Relaxed surfaces of LiTaGeO5 (P21/c)

Miller indices refer to the conventional cell with roughly a = 7.6 Å, b = 8.1 Å, c = 7.5 Å, beta = 119.5°. A slab's termination, or an adsorbate's site, needn't be the most stable one. Unless it was free, the lattice is the bulk crystal's, which may come from another functional.

A (211) slab (20 Ge, 20 Li, 100 O and 20 Ta atoms), relaxed in r2SCAN with the first 56 atoms held:
160
Lattice="11.0381 0 0 -1.8303 15.2779 0 0 0 26.8095" pbc="T T F"
O 2.405 6.333 11.212
Ge 0.695 6.643 11.373
Ta 4.148 7.077 11.583
Li -0.089 14.732 11.587
Ta 3.155 14.795 11.613
Li 7.95 0.035 11.866
Ge 7.541 7.761 11.909
O 3.377 0.423 12.06
O 5.837 8.077 12.091
O 0.448 8.186 12.144
O 6.763 3.849 12.241
O -0.096 5.316 12.188
O 5.787 11.435 12.211
O -0.95 13.008 12.218
O 6.219 0.978 12.285
O 0.829 1.088 12.338
O 3.289 8.742 12.369
Ge 10.163 1.404 12.52
Li 9.755 9.13 12.563
Ta 2.518 2.088 12.846
Ta 1.681 9.648 12.816
Li 4.925 9.71 12.842
Ge 5.971 2.522 13.056
O 4.261 2.831 13.217
O -0.096 10.538 13.23
O 9.932 2.959 13.279
O 9.288 0.163 13.385
O 4.124 6.275 13.404
O 8.437 7.855 13.406
O 3.274 13.967 13.425
O 2.629 11.171 13.531
O 1.619 3.591 13.579
O 8.3 11.298 13.592
Ge 6.59 11.608 13.753
Li 7.636 4.419 13.968
Ta -0.158 4.482 13.993
Ta -0.995 12.042 13.964
Li 2.806 5 14.246
Ge 2.398 12.726 14.289
O 9.272 5.388 14.441
O 0.694 13.042 14.472
O 6.342 13.151 14.524
O 2.474 1.122 14.591
O 6.775 2.695 14.599
O 1.619 8.814 14.621
O 5.799 10.281 14.569
O 1.075 5.943 14.666
O 6.724 6.053 14.718
O 9.184 13.707 14.749
Ge 5.02 6.369 14.901
Li 4.611 14.095 14.944
Ta 8.413 7.053 15.226
Ta 7.576 14.613 15.197
Li -0.218 14.675 15.222
Ge 0.828 7.487 15.437
O -0.882 7.796 15.598
O -0.476 6.775 6.935
O -0.914 14.219 6.896
Li 3.224 2.188 7.246
O 4.763 7.375 7.16
O 3.843 10.038 7.375
O 5.016 2.168 7.465
Ge 3.612 8.512 7.948
Li 3.351 11.663 7.852
O 1.939 7.988 8.14
Li 6.384 14.959 8.069
O 9.966 0.753 8.173
Li 4.593 4.02 8.221
O 2.704 3.821 8.281
Ta 0.067 7.732 8.254
Ta -1.181 15.198 8.299
O -1.081 9.28 8.357
O 1.964 1.274 8.463
Ge 5.862 7.203 8.514
Li -0.095 11.168 8.566
O 1.588 11.824 8.603
O 7.571 1.441 8.721
O 6.299 5.545 8.701
O 7.265 8.243 8.675
O 5.861 13.357 8.711
Ge 5.774 1.627 8.877
Ta 9.257 2.216 9.363
O -0.006 2.945 9.42
Ge 1.816 2.884 9.374
Ta 8.254 9.774 9.376
O 6.825 10.855 9.503
O 4.487 7.854 9.611
O 5.106 0.332 9.798
O 8.455 3.897 9.788
O -0.192 6.639 9.835
O 9.448 11.347 9.826
O 5.728 3.137 9.857
O 4.015 11.581 9.946
O -1.11 14.153 9.878
Ge 2.274 11.791 10.164
Ta 5.707 12.486 10.29
Ta 6.68 4.626 10.467
Li 9.557 5.301 10.625
Ge 9.139 12.81 10.764
O 9.246 1.337 10.996
O 2.38 2.807 11.001
O 5.118 5.607 11.001
O 7.501 13.207 10.974
O 7.839 6.23 11.102
O 8.458 9.034 11.099
O 1.593 10.449 11.069
O 2.078 13.29 11.053
O 4.903 13.934 11.243
O 7.661 0.191 15.565
O 10.487 0.847 15.744
O -0.079 3.689 15.741
O 4.096 5.11 15.725
O 4.756 7.924 15.656
O 5.069 0.909 15.823
O -0.898 11.292 15.825
O 3.334 12.825 15.797
O 7.559 8.606 15.852
Ge 3.431 1.3 16.041
Li 3.017 8.846 16.181
Ta 5.883 9.519 16.376
Ta 6.856 1.638 16.521
Ge 10.286 2.339 16.642
Li 8.792 9.991 16.652
O 8.545 2.549 16.854
O 6.942 10.976 16.941
O 0.828 15.221 16.919
O 3.107 2.755 16.988
O 1.72 7.489 16.97
O 4.15 10.261 17.011
O 7.485 13.773 16.975
O 8.048 6.271 17.179
O 5.727 3.258 17.278
O 1.603 11.186 17.346
Ta 4.292 4.329 17.431
Ge -0.187 11.295 17.443
Ta 3.37 11.966 17.439
O 6.104 8.486 18.037
Ge 6.882 12.486 17.965
O 5.058 12.688 18.034
O 6.708 0.773 18.102
O -0.068 2.306 18.204
O 5.286 5.818 18.182
O -1.135 10.135 18.242
Li 1.623 2.925 18.269
Ge 6.668 6.889 18.298
O -0.366 12.837 18.338
O 2.581 4.83 18.441
Ta 1.444 6.382 18.542
Ta 0.913 14.214 18.523
O -0.432 6.141 18.639
O 2.647 13.384 18.642
Ge 8.939 5.613 18.849
Li 4.442 14.44 18.779
Li 9.222 2.455 18.973
O 8.706 4.086 19.418
O 7.54 12.149 19.46
O 7.787 6.75 19.635
Li 8.863 10.949 19.564
O 1.979 7.328 19.872
O 0.646 15.233 19.895

A (20-1) slab (12 Ge, 12 Li, 60 O and 12 Ta atoms), relaxed in r2SCAN with the first 38 atoms held:
96
Lattice="8.0664 0 0 0 13.0778 0 0 0 26.3128" pbc="T T F"
Li 4.505 5.187 11.083
Ge 3.125 11.49 11.223
Ge 7.158 4.84 11.284
O 2.574 4.908 11.255
O 6.607 11.422 11.252
Li 0.472 11.142 11.425
O 4.137 10.256 11.931
O 6.096 0.993 12.018
O 0.089 3.592 11.983
O 2.057 7.528 12.017
Ta 2.088 3.317 12.173
Ta 5.978 9.761 12.237
O 6.01 5.55 12.393
O 7.978 9.486 12.428
O 1.971 12.085 12.392
O 3.93 2.821 12.479
Li 7.595 1.936 12.985
Ge 0.908 8.238 13.126
Ge 4.941 1.588 13.187
O 1.46 1.656 13.158
O 5.493 8.17 13.155
Li 3.562 7.89 13.327
O 7.963 7.005 13.834
O 3.944 0.34 13.885
O 1.977 4.276 13.919
O 6.004 10.82 13.921
Ta 1.945 0.065 14.076
Ta 6.122 6.509 14.14
O 6.09 2.299 14.296
O 4.122 6.234 14.33
O 2.063 8.833 14.294
O 0.103 12.648 14.382
Li 4.505 11.762 14.888
Ge 3.125 4.987 15.028
O 6.607 4.919 15.057
Ge 7.158 11.414 15.09
O 2.574 11.482 15.061
Li 0.472 4.639 15.23
O 2.178 10.281 7.041
O 4.891 3.645 7.438
Li 2.896 3.427 7.629
O 5.645 8.589 7.93
O 2.223 1.488 8.022
O 7.835 2.857 8.334
O 2.078 4.971 8.589
Ta 1.833 9.745 8.645
Ta 5.986 3.017 8.669
Ge 6.283 10.058 8.75
O 5.827 11.694 8.736
Li 3.594 0.485 8.756
O 7.959 9.786 8.798
O 1.587 7.794 8.914
O 5.322 1.335 9.096
Ge 0.965 1.751 9.126
Ge 4.644 8.137 9.351
O 3.631 9.506 9.391
Li 7.762 7.83 9.486
O 7.857 0.558 9.816
O 4.038 6.633 9.844
Ta 1.978 6.16 9.887
O 1.86 11.158 10.045
O 5.918 4.166 10.191
O 0.012 6.031 10.371
O 6.016 8.884 10.354
Ta 6.123 13.016 10.35
O 1.83 2.338 10.54
O 4.134 12.751 10.585
O 0.1 10.153 15.728
O 5.863 7.488 15.773
O 4.045 3.796 15.942
O 1.983 0.942 15.959
Ta 2.09 9.888 15.963
O 1.885 5.66 16.121
O 5.894 11.746 16.268
Ta 6.011 3.667 16.426
O 0.005 3.194 16.468
O 3.824 9.268 16.497
Li 3.729 1.996 16.826
O 7.664 0.32 16.922
Ge 0.611 1.689 16.962
Ge 4.998 8.075 17.187
O 1.289 8.492 17.217
O 5.621 2.032 17.398
O 3.926 0.04 17.514
Ta 1.953 6.809 17.644
Li 7.627 9.341 17.557
O 1.794 11.21 17.577
Ge 2.25 12.846 17.563
Ta 5.866 0.081 17.667
O 6.111 4.855 17.723
O 3.802 6.969 17.979
O 6.257 8.338 18.29
O 1.611 1.237 18.383
Li 6.929 6.399 18.683
O 0.857 6.182 18.875
O 6.211 12.624 19.272
